Relaxed structures from a DFT study of aniline adsorbed on bare β-Ga2O3(010)

They can include metastable forms and reference structures, such as a clean host or a free molecule. Learned potentials proposed many of the starting structures, and made any amorphous part.

A slab (C6Ga48H7NO72), relaxed in r2SCAN+rVV10 with the first 40 atoms held:
134
Lattice="11.595 0 0 -2.9132 11.8541 0 0 0 29" pbc="T T F"
O 1.456 0.069 5.014
O 7.253 0.069 5.014
O 1.499 3.641 5.036
O 7.296 3.641 5.036
O 4.134 3.983 5
O 9.931 3.983 5
O -1.263 7.878 5.001
O 4.535 7.878 5.001
O 1.372 8.219 5.035
O 7.17 8.219 5.035
O 1.415 11.791 5.014
O 7.213 11.791 5.014
Ga 1.415 1.8 5.404
Ga 7.213 1.8 5.404
Ga -0.049 4.481 5.366
Ga 5.748 4.481 5.366
Ga 2.92 7.38 5.366
Ga 8.718 7.38 5.366
Ga 1.456 10.06 5.404
Ga 7.253 10.06 5.404
Ga 4.34 0.983 6.488
Ga 10.137 0.983 6.488
Ga 3.006 4.064 6.47
Ga 8.803 4.064 6.47
Ga -0.135 7.796 6.471
Ga 5.663 7.796 6.471
Ga -1.469 10.877 6.488
Ga 4.329 10.877 6.488
O 0.099 5.854 6.574
O 5.896 5.854 6.574
O 2.772 6.006 6.574
O 8.57 6.006 6.574
O 0.068 2.008 6.723
O 5.866 2.008 6.723
O 2.818 2.07 6.684
O 8.616 2.07 6.684
O 0.053 9.79 6.684
O 5.85 9.79 6.684
O 2.803 9.852 6.723
O 8.6 9.852 6.723
O -1.32 7.784 8.05
O 4.295 0.021 8.111
O 7.294 0.006 8.08
O 1.561 3.875 8.122
O 7.349 3.88 8.13
O 4.185 4.079 8.052
O 9.98 4.066 8.059
O 4.483 7.797 8.062
O 1.304 7.985 8.12
O 7.111 7.983 8.13
O -1.421 11.838 8.111
O 7.174 11.852 8.082
Ga 1.331 1.893 8.248
Ga 7.119 1.91 8.246
Ga 0.006 4.91 8.19
Ga 5.801 4.93 8.198
Ga 8.659 6.931 8.195
Ga 2.861 6.951 8.189
Ga 1.539 9.968 8.239
Ga 7.349 9.951 8.242
Ga 2.995 4.036 9.536
Ga -0.135 7.819 9.531
Ga 10.119 1.004 9.591
Ga 8.797 4.004 9.55
Ga 5.664 7.853 9.553
Ga 4.342 10.859 9.586
Ga 4.312 1.02 9.653
O 5.943 1.849 9.738
O 0.139 1.862 9.739
O 8.57 2.047 9.66
O 2.758 2.059 9.671
O 0.037 5.914 9.703
O 8.622 5.911 9.701
O 2.835 5.95 9.703
O 5.83 5.951 9.709
O 0.106 9.797 9.671
O 5.896 9.809 9.673
O 2.736 9.976 9.731
O 8.529 10.002 9.735
Ga -1.443 10.849 9.652
O 4.255 3.966 11.021
O -1.393 7.893 11.027
O 1.504 3.873 11.112
O 7.298 3.853 11.103
O 10.056 3.905 11.094
O 1.368 7.987 11.115
O 4.396 7.984 11.12
O 7.162 7.997 11.107
O 4.227 0.041 11.232
O 10.022 0.077 11.22
O 4.42 11.751 11.23
Ga 1.337 1.891 11.323
Ga 5.784 4.944 11.294
Ga -0.016 4.951 11.315
Ga 2.885 6.899 11.316
Ga 8.677 6.897 11.293
Ga 1.509 9.971 11.282
Ga 7.404 9.988 11.325
O -1.364 11.802 11.263
Ga 7.032 1.861 11.354
Ga 4.31 10.286 12.329
Ga 10.149 1.504 12.368
Ga 2.952 4.112 12.363
Ga 8.683 4.132 12.386
Ga -0.078 7.732 12.357
Ga 5.786 7.706 12.397
Ga -1.488 10.567 12.626
Ga 4.316 1.218 12.673
O 2.83 2.295 12.73
O 0.028 9.559 12.712
O 0.179 1.931 12.8
O 5.903 1.982 12.779
O 8.598 2.299 12.785
O 2.883 5.842 12.783
O 8.657 5.863 12.78
O -0.013 6.008 12.786
O 5.799 5.978 12.781
O 5.854 9.531 12.819
O 2.663 9.932 12.808
O 8.514 9.868 12.783
H 1.934 10.995 13.815
H 1.79 0.928 14.085
N 1.411 11.817 14.258
C 1.892 0.013 14.669
H 4.969 0.396 14.917
C 0.238 11.319 14.941
H 8.471 11.726 15.06
C -2.152 11.304 15.278
C 0.363 10.234 15.796
H 1.339 9.794 15.964
C -2.031 10.209 16.119
C -0.77 9.684 16.381
H 8.683 9.76 16.558
H -0.668 8.822 17.029

A slab (C6Ga48H7NO72), relaxed in r2SCAN+rVV10 with the first 40 atoms held:
134
Lattice="11.595 0 0 -2.9132 11.8541 0 0 0 29" pbc="T T F"
O 1.456 0.069 5.014
O 7.253 0.069 5.014
O 1.499 3.641 5.036
O 7.296 3.641 5.036
O 4.134 3.983 5
O 9.931 3.983 5
O -1.263 7.878 5.001
O 4.535 7.878 5.001
O 1.372 8.219 5.035
O 7.17 8.219 5.035
O 1.415 11.791 5.014
O 7.213 11.791 5.014
Ga 1.415 1.8 5.404
Ga 7.213 1.8 5.404
Ga -0.049 4.481 5.366
Ga 5.748 4.481 5.366
Ga 2.92 7.38 5.366
Ga 8.718 7.38 5.366
Ga 1.456 10.06 5.404
Ga 7.253 10.06 5.404
Ga 4.34 0.983 6.488
Ga 10.137 0.983 6.488
Ga 3.006 4.064 6.47
Ga 8.803 4.064 6.47
Ga -0.135 7.796 6.471
Ga 5.663 7.796 6.471
Ga -1.469 10.877 6.488
Ga 4.329 10.877 6.488
O 0.099 5.854 6.574
O 5.896 5.854 6.574
O 2.772 6.006 6.574
O 8.57 6.006 6.574
O 0.068 2.008 6.723
O 5.866 2.008 6.723
O 2.818 2.07 6.684
O 8.616 2.07 6.684
O 0.053 9.79 6.684
O 5.85 9.79 6.684
O 2.803 9.852 6.723
O 8.6 9.852 6.723
O 4.192 4.077 8.049
O 4.293 0.022 8.111
O 7.292 0.008 8.081
O 10.086 0 8.081
O 1.568 3.874 8.12
O 7.356 3.877 8.131
O 9.983 4.062 8.062
O -1.313 7.782 8.052
O 4.487 7.793 8.059
O 1.31 7.984 8.121
O 7.118 7.98 8.13
O -1.423 11.838 8.111
Ga 1.333 1.892 8.239
Ga 7.118 1.909 8.242
Ga 0.01 4.908 8.189
Ga 5.808 4.929 8.195
Ga 2.865 6.949 8.19
Ga 8.666 6.929 8.198
Ga 7.348 9.95 8.248
Ga 1.54 9.966 8.246
Ga 3.007 4.04 9.532
Ga -0.123 7.823 9.536
Ga 10.125 1 9.588
Ga 8.803 4.006 9.554
Ga 5.67 7.856 9.55
Ga 4.348 10.854 9.589
Ga 4.316 1.011 9.652
O 0.136 1.883 9.732
O 5.939 1.858 9.735
O 8.571 2.049 9.674
O 2.766 2.063 9.671
O 0.038 5.909 9.702
O 2.836 5.946 9.704
O 5.846 5.949 9.702
O 8.637 5.908 9.708
O 0.114 9.801 9.671
O 5.896 9.811 9.659
O 2.733 9.996 9.737
O 8.524 10.012 9.74
Ga -1.439 10.84 9.654
O 4.267 3.966 11.026
O -1.382 7.894 11.021
O 1.507 3.872 11.116
O 7.308 3.862 11.106
O 10.073 3.877 11.118
O 1.369 7.985 11.11
O 4.413 7.956 11.096
O 7.173 8.007 11.105
O 10.047 0.107 11.231
O -1.352 11.82 11.233
O 4.446 11.78 11.219
O 4.238 0.056 11.262
Ga 1.365 1.889 11.282
Ga 7.066 1.87 11.324
Ga -0.011 4.96 11.315
Ga 5.792 4.961 11.293
Ga 2.889 6.909 11.316
Ga 8.685 6.914 11.294
Ga 1.536 9.968 11.319
Ga 7.44 9.999 11.359
Ga 10.162 1.569 12.334
Ga 2.953 4.127 12.358
Ga 8.684 4.152 12.397
Ga -0.079 7.748 12.362
Ga 5.787 7.726 12.387
Ga 4.321 10.349 12.363
Ga 4.364 1.292 12.625
O 2.848 2.3 12.715
O 0.042 9.565 12.728
Ga -1.44 10.648 12.677
O 0.213 1.928 12.809
O 5.956 1.993 12.781
O 8.617 2.327 12.818
O 2.888 5.851 12.786
O 8.67 5.88 12.782
O -0.008 6.018 12.783
O 5.812 5.995 12.78
O 5.873 9.56 12.786
O 2.697 9.92 12.795
O 8.567 9.887 12.787
H 0.968 0.879 13.822
H 1.09 10.916 14.053
N 1.484 0.054 14.263
C 1.004 11.823 14.652
C 2.668 0.529 14.944
H -2.078 11.483 14.924
H 6.024 0.066 15.031
C 5.061 0.501 15.265
C 2.565 1.598 15.822
H 1.597 2.048 16.008
C 4.962 1.577 16.132
C 3.711 2.117 16.412
H 5.853 2.002 16.577
H 3.627 2.965 17.08

A slab (C6Ga48H7NO72), relaxed in r2SCAN+rVV10 with the first 40 atoms held:
134
Lattice="11.595 0 0 -2.9132 11.8541 0 0 0 29" pbc="T T F"
O 1.456 0.069 5.014
O 7.253 0.069 5.014
O 1.499 3.641 5.036
O 7.296 3.641 5.036
O 4.134 3.983 5
O 9.931 3.983 5
O -1.263 7.878 5.001
O 4.535 7.878 5.001
O 1.372 8.219 5.035
O 7.17 8.219 5.035
O 1.415 11.791 5.014
O 7.213 11.791 5.014
Ga 1.415 1.8 5.404
Ga 7.213 1.8 5.404
Ga -0.049 4.481 5.366
Ga 5.748 4.481 5.366
Ga 2.92 7.38 5.366
Ga 8.718 7.38 5.366
Ga 1.456 10.06 5.404
Ga 7.253 10.06 5.404
Ga 4.34 0.983 6.488
Ga 10.137 0.983 6.488
Ga 3.006 4.064 6.47
Ga 8.803 4.064 6.47
Ga -0.135 7.796 6.471
Ga 5.663 7.796 6.471
Ga -1.469 10.877 6.488
Ga 4.329 10.877 6.488
O 0.099 5.854 6.574
O 5.896 5.854 6.574
O 2.772 6.006 6.574
O 8.57 6.006 6.574
O 0.068 2.008 6.723
O 5.866 2.008 6.723
O 2.818 2.07 6.684
O 8.616 2.07 6.684
O 0.053 9.79 6.684
O 5.85 9.79 6.684
O 2.803 9.852 6.723
O 8.6 9.852 6.723
O 4.188 4.08 8.042
O 4.295 0.019 8.123
O 7.296 -0.001 8.088
O 1.56 3.881 8.115
O 7.353 3.878 8.13
O 9.983 4.073 8.058
O -1.319 7.785 8.059
O 4.484 7.797 8.058
O 1.306 7.986 8.127
O 7.112 7.985 8.13
O -1.422 11.846 8.091
O 7.178 11.851 8.083
Ga 1.338 1.901 8.242
Ga 7.116 1.904 8.247
Ga 0.008 4.921 8.193
Ga 5.804 4.926 8.194
Ga 8.659 6.932 8.197
Ga 2.862 6.952 8.189
Ga 7.348 9.949 8.246
Ga 1.546 9.968 8.25
Ga 3 4.031 9.523
Ga 8.798 4.01 9.547
Ga -0.132 7.83 9.542
Ga 5.662 7.849 9.548
Ga 10.123 1.015 9.583
Ga -1.442 10.84 9.603
Ga 4.349 10.855 9.601
Ga 4.31 0.999 9.687
O 5.936 1.843 9.736
O 0.15 1.858 9.736
O 2.767 2.05 9.652
O 8.572 2.054 9.655
O 0.029 5.925 9.713
O 2.829 5.944 9.697
O 8.642 5.922 9.711
O 5.863 5.953 9.695
O 0.105 9.787 9.676
O 5.902 9.806 9.678
O 2.744 9.975 9.741
O 8.529 9.997 9.744
O 4.281 3.987 10.99
O 1.52 3.873 11.077
O 7.3 3.858 11.108
O 10.055 3.902 11.085
O -1.375 7.922 11.08
O 4.416 7.923 11.095
O 1.391 7.975 11.143
O 7.185 8.009 11.126
O 10.034 0.092 11.215
O -1.359 11.775 11.223
O 4.443 11.785 11.226
O 4.234 0.007 11.277
Ga 1.359 1.871 11.312
Ga 7.021 1.874 11.342
Ga -0.004 4.926 11.303
Ga 5.798 4.97 11.291
Ga 2.904 6.867 11.324
Ga 8.69 6.905 11.305
Ga 1.584 9.953 11.339
Ga 7.378 10.003 11.342
Ga 2.977 4.074 12.323
Ga 10.144 1.515 12.357
Ga 8.69 4.134 12.386
Ga -0.033 7.691 12.388
Ga 5.782 7.727 12.39
Ga -1.465 10.409 12.436
Ga 4.318 10.397 12.412
O 2.854 2.248 12.59
Ga 4.33 1.149 12.751
O 0.16 2.023 12.766
O 5.904 1.956 12.772
O 8.603 2.311 12.805
O 2.89 5.795 12.793
O 8.684 5.864 12.786
O 0.012 5.96 12.797
O 5.818 5.996 12.785
O 0.055 9.519 12.793
O 5.864 9.566 12.773
O 2.707 9.917 12.834
O 8.505 9.943 12.819
H 0.443 3.164 14.527
C 4.053 0.384 14.837
H -0.54 10.879 14.804
H 1.865 11.431 14.792
C 2.667 0.066 14.903
H 0.673 0.814 15.074
C 1.73 1.041 15.1
N 1.225 3.379 15.137
H 1.535 4.339 15.115
C 4.437 1.675 15.302
C 2.139 2.392 15.252
H 5.49 1.909 15.387
C 3.5 2.658 15.514
H 3.811 3.667 15.763
